Relaxed structures from a DFT study of ZrCl4 adsorbed on hydroxylated rutile SnO2(110), with 4.7 terminal OH and 4.7 bridging OH per nm²

They can include metastable forms and reference structures, such as a clean host or a free molecule. Learned potentials proposed many of the starting structures, and made any amorphous part.

A slab (Cl4H24O108Sn48Zr), relaxed in r2SCAN+rVV10 with the first 90 atoms held:
185
Lattice="11.7086 0 0 4.0184 10.9974 0 0 0 36" pbc="T T F"
H 0.828 0.143 5.003
H 3.453 1.976 5.006
H 6.062 3.806 5
H 8.692 5.643 5.003
H 11.317 7.475 5.007
H 13.927 9.304 5.001
O 2.922 1.295 5.444
O 5.537 3.125 5.444
O 8.164 4.962 5.444
O 10.786 6.794 5.445
O 13.402 8.622 5.445
O 4.319 10.459 5.444
H 6.565 1.755 5.693
H 9.187 3.588 5.692
H 11.807 5.422 5.694
H 2.718 7.256 5.695
H 5.341 9.089 5.694
H 7.963 10.921 5.693
O 7.095 1.01 6.107
O 9.716 2.843 6.107
O 12.337 4.676 6.109
O 3.249 6.51 6.108
O 5.871 8.343 6.108
O 8.492 10.176 6.108
O 9.669 0.12 7.24
O 12.29 1.953 7.241
O 3.202 3.786 7.242
O 5.824 5.619 7.24
O 8.445 7.452 7.241
O 11.066 9.284 7.242
Sn 2.659 1.777 7.392
Sn 5.279 3.61 7.392
Sn 7.901 5.443 7.391
Sn 10.522 7.275 7.392
Sn 13.143 9.109 7.392
Sn 4.056 10.942 7.392
Sn 8.5 1.793 7.465
Sn 11.122 3.626 7.466
Sn 2.034 5.459 7.466
Sn 4.655 7.292 7.465
Sn 7.277 9.125 7.465
Sn 9.898 10.958 7.466
O 4.719 1.633 7.638
O 7.339 3.466 7.635
O 9.961 5.299 7.638
O 12.582 7.132 7.638
O 3.494 8.965 7.635
O 6.116 10.798 7.637
O 7.262 0.776 8.745
O 9.883 2.609 8.745
O 12.504 4.442 8.746
O 3.417 6.274 8.745
O 6.038 8.107 8.745
O 8.659 9.94 8.746
O 11.658 0.071 9.449
O 2.571 1.904 9.449
O 5.192 3.738 9.449
O 7.813 5.571 9.449
O 10.434 7.403 9.45
O 13.056 9.236 9.45
Sn 1.314 0.911 10.747
O 5.114 1.058 10.712
Sn 3.936 2.744 10.747
O 7.735 2.891 10.712
Sn 6.556 4.577 10.747
O 10.356 4.724 10.713
Sn 9.178 6.41 10.747
O 12.977 6.557 10.713
Sn 11.799 8.243 10.747
O 3.89 8.39 10.713
Sn 14.42 10.076 10.748
O 6.511 10.223 10.714
Sn 7.173 0.904 10.802
Sn 9.794 2.737 10.802
Sn 12.415 4.57 10.802
Sn 3.328 6.403 10.802
Sn 5.949 8.236 10.802
Sn 8.57 10.069 10.803
O 9.226 0.759 10.857
O 11.847 2.592 10.857
O 2.76 4.425 10.857
O 5.381 6.258 10.858
O 8.002 8.091 10.858
O 10.623 9.924 10.857
O 2.657 1.782 12.054
O 5.278 3.615 12.054
O 7.899 5.448 12.054
O 10.52 7.28 12.055
O 13.141 9.114 12.055
O 4.054 10.947 12.054
O 9.749 2.795 12.849
O 12.372 4.631 12.846
O 3.284 6.467 12.845
O 5.907 8.3 12.847
O 7.13 0.965 12.851
O 8.529 10.131 12.852
Sn 11.701 0.014 14.102
O 9.648 0.157 14.074
Sn 2.611 1.846 14.098
O 12.267 1.995 14.063
Sn 5.235 3.676 14.099
O 3.178 3.827 14.064
Sn 7.855 5.513 14.095
Sn 13.71 5.508 14.148
O 5.798 5.66 14.058
Sn 4.627 7.342 14.146
Sn 10.475 7.344 14.099
O 8.42 7.496 14.058
Sn 13.095 9.177 14.102
O 11.04 9.323 14.068
Sn 5.846 0.009 14.167
O 4.666 1.694 14.177
Sn 8.466 1.84 14.169
O 7.291 3.529 14.179
Sn 11.089 3.678 14.155
O 9.912 5.362 14.17
O 12.533 7.192 14.175
O 3.447 9.025 14.184
Sn 7.244 9.176 14.157
O 6.066 10.859 14.174
O 9.831 2.703 15.45
O 3.353 6.378 15.446
O 7.195 0.856 15.46
O 12.446 4.546 15.453
O 5.963 8.209 15.459
O 8.572 10.043 15.466
O 7.787 5.629 16.143
O 11.663 0.091 16.163
O 2.545 1.925 16.159
O 5.162 3.769 16.152
O 10.414 7.43 16.155
O 13.043 9.245 16.161
O 5.077 1.122 17.325
O 7.685 2.942 17.27
O 10.325 4.779 17.291
Sn 3.906 2.777 17.428
Sn 6.55 4.605 17.41
Sn 9.159 6.442 17.438
O 12.97 6.631 17.354
Sn 11.761 8.279 17.439
O 3.857 8.44 17.425
Sn 14.389 10.126 17.422
O 6.442 10.249 17.395
O 9.213 0.803 17.529
Sn 1.292 0.957 17.453
Sn 7.139 0.952 17.54
Sn 9.754 2.796 17.514
Sn 12.374 4.639 17.517
Sn 3.302 6.451 17.493
Sn 5.916 8.268 17.52
Sn 8.522 10.129 17.532
O 11.845 2.64 17.622
O 2.738 4.449 17.607
O 5.365 6.273 17.573
O 7.984 8.111 17.624
O 10.577 9.933 17.587
O 13.075 9.216 18.739
O 11.668 0.051 18.752
O 2.689 1.745 18.81
O 5.306 3.582 18.757
O 7.939 5.402 18.772
O 10.556 7.239 18.801
H 3.198 1.004 19.244
H 8.443 4.671 19.23
H 11.086 6.513 19.238
O 7.103 1.096 19.523
O 9.504 3.243 19.457
O 12.209 5.148 19.468
O 3.261 6.592 19.548
O 8.142 10.467 19.483
H 5.122 4.093 19.585
O 5.738 8.271 19.579
H 4.069 10.646 19.645
H 13.377 9.042 19.655
H 6.527 1.832 19.763
H 9.006 2.535 19.895
H 2.483 6.11 19.886
H 11.778 4.464 19.998
H 6.483 8.757 19.971
H 8.956 10.596 19.989
Cl 5.746 5.226 21.165
Zr 4.511 7.353 21.221
Cl 14.866 9.494 21.155
Cl 2.841 6.447 22.639
Cl 6.096 8.357 22.667

A slab (Cl4H24O108Sn48Zr), relaxed in r2SCAN+rVV10 with the first 90 atoms held:
185
Lattice="11.7086 0 0 4.0184 10.9974 0 0 0 36" pbc="T T F"
H 0.828 0.143 5.003
H 3.453 1.976 5.006
H 6.062 3.806 5
H 8.692 5.643 5.003
H 11.317 7.475 5.007
H 13.927 9.304 5.001
O 2.922 1.295 5.444
O 5.537 3.125 5.444
O 8.164 4.962 5.444
O 10.786 6.794 5.445
O 13.402 8.622 5.445
O 4.319 10.459 5.444
H 6.565 1.755 5.693
H 9.187 3.588 5.692
H 11.807 5.422 5.694
H 2.718 7.256 5.695
H 5.341 9.089 5.694
H 7.963 10.921 5.693
O 7.095 1.01 6.107
O 9.716 2.843 6.107
O 12.337 4.676 6.109
O 3.249 6.51 6.108
O 5.871 8.343 6.108
O 8.492 10.176 6.108
O 9.669 0.12 7.24
O 12.29 1.953 7.241
O 3.202 3.786 7.242
O 5.824 5.619 7.24
O 8.445 7.452 7.241
O 11.066 9.284 7.242
Sn 2.659 1.777 7.392
Sn 5.279 3.61 7.392
Sn 7.901 5.443 7.391
Sn 10.522 7.275 7.392
Sn 13.143 9.109 7.392
Sn 4.056 10.942 7.392
Sn 8.5 1.793 7.465
Sn 11.122 3.626 7.466
Sn 2.034 5.459 7.466
Sn 4.655 7.292 7.465
Sn 7.277 9.125 7.465
Sn 9.898 10.958 7.466
O 4.719 1.633 7.638
O 7.339 3.466 7.635
O 9.961 5.299 7.638
O 12.582 7.132 7.638
O 3.494 8.965 7.635
O 6.116 10.798 7.637
O 7.262 0.776 8.745
O 9.883 2.609 8.745
O 12.504 4.442 8.746
O 3.417 6.274 8.745
O 6.038 8.107 8.745
O 8.659 9.94 8.746
O 11.658 0.071 9.449
O 2.571 1.904 9.449
O 5.192 3.738 9.449
O 7.813 5.571 9.449
O 10.434 7.403 9.45
O 13.056 9.236 9.45
Sn 1.314 0.911 10.747
O 5.114 1.058 10.712
Sn 3.936 2.744 10.747
O 7.735 2.891 10.712
Sn 6.556 4.577 10.747
O 10.356 4.724 10.713
Sn 9.178 6.41 10.747
O 12.977 6.557 10.713
Sn 11.799 8.243 10.747
O 3.89 8.39 10.713
Sn 14.42 10.076 10.748
O 6.511 10.223 10.714
Sn 7.173 0.904 10.802
Sn 9.794 2.737 10.802
Sn 12.415 4.57 10.802
Sn 3.328 6.403 10.802
Sn 5.949 8.236 10.802
Sn 8.57 10.069 10.803
O 9.226 0.759 10.857
O 11.847 2.592 10.857
O 2.76 4.425 10.857
O 5.381 6.258 10.858
O 8.002 8.091 10.858
O 10.623 9.924 10.857
O 2.657 1.782 12.054
O 5.278 3.615 12.054
O 7.899 5.448 12.054
O 10.52 7.28 12.055
O 13.141 9.114 12.055
O 4.054 10.947 12.054
O 7.129 0.967 12.848
O 9.751 2.8 12.848
O 12.372 4.635 12.848
O 3.281 6.469 12.847
O 5.903 8.303 12.847
O 8.524 10.133 12.849
O 5.796 5.661 14.05
Sn 11.7 0.015 14.101
O 9.645 0.159 14.069
Sn 2.611 1.848 14.099
O 12.267 1.996 14.063
Sn 5.232 3.681 14.101
O 3.177 3.828 14.057
Sn 7.853 5.513 14.097
Sn 4.622 7.341 14.149
Sn 10.475 7.347 14.099
O 8.42 7.497 14.058
Sn 13.093 9.178 14.103
O 11.039 9.326 14.056
Sn 5.843 0.009 14.154
O 4.667 1.695 14.182
Sn 8.467 1.843 14.161
O 7.289 3.526 14.175
Sn 11.091 3.681 14.158
O 9.913 5.365 14.177
Sn 13.712 5.511 14.154
O 12.533 7.194 14.181
O 3.443 9.027 14.19
Sn 7.243 9.175 14.156
O 6.067 10.86 14.179
O 9.832 2.696 15.446
O 7.195 0.847 15.451
O 12.452 4.544 15.457
O 3.353 6.376 15.456
O 5.963 8.206 15.452
O 8.589 10.032 15.461
O 7.78 5.622 16.14
O 11.647 0.1 16.159
O 2.545 1.936 16.16
O 5.153 3.784 16.153
O 10.417 7.455 16.158
O 13.021 9.262 16.166
O 7.682 2.941 17.247
O 5.069 1.097 17.328
O 10.331 4.782 17.263
O 6.443 10.258 17.346
Sn 1.287 0.958 17.446
Sn 3.913 2.774 17.433
Sn 6.542 4.608 17.431
Sn 9.159 6.44 17.422
O 12.978 6.632 17.371
O 3.85 8.44 17.407
Sn 14.385 10.126 17.424
Sn 7.134 0.964 17.512
Sn 9.751 2.805 17.508
Sn 12.38 4.638 17.522
Sn 3.311 6.446 17.517
Sn 5.911 8.275 17.507
Sn 11.767 8.278 17.457
Sn 8.514 10.118 17.526
O 9.201 0.807 17.556
O 11.839 2.64 17.622
O 2.744 4.447 17.62
O 5.372 6.277 17.573
O 7.984 8.109 17.599
O 10.579 9.949 17.681
O 11.673 0.044 18.745
O 2.677 1.747 18.805
O 5.29 3.58 18.771
O 7.954 5.403 18.758
O 10.551 7.234 18.802
O 13.073 9.227 18.759
H 8.47 4.673 19.215
H 11.078 6.498 19.233
H 3.161 1.019 19.273
H 5.781 2.915 19.307
O 9.487 3.275 19.445
O 7.015 1.467 19.464
O 12.167 5.136 19.466
O 5.756 8.345 19.548
O 8.038 10.398 19.477
O 3.322 6.624 19.565
H 13.46 8.993 19.638
H 4.047 10.641 19.646
H 8.897 2.622 19.855
H 6.473 8.908 19.897
H 11.719 4.449 19.979
H 2.596 6.104 19.95
H 6.963 0.727 20.077
H 8.745 10.267 20.116
Cl 14.84 9.491 21.12
Cl 6.001 5.423 21.216
Zr 4.636 7.377 21.227
Cl 6.101 8.642 22.613
Cl 2.984 6.448 22.661
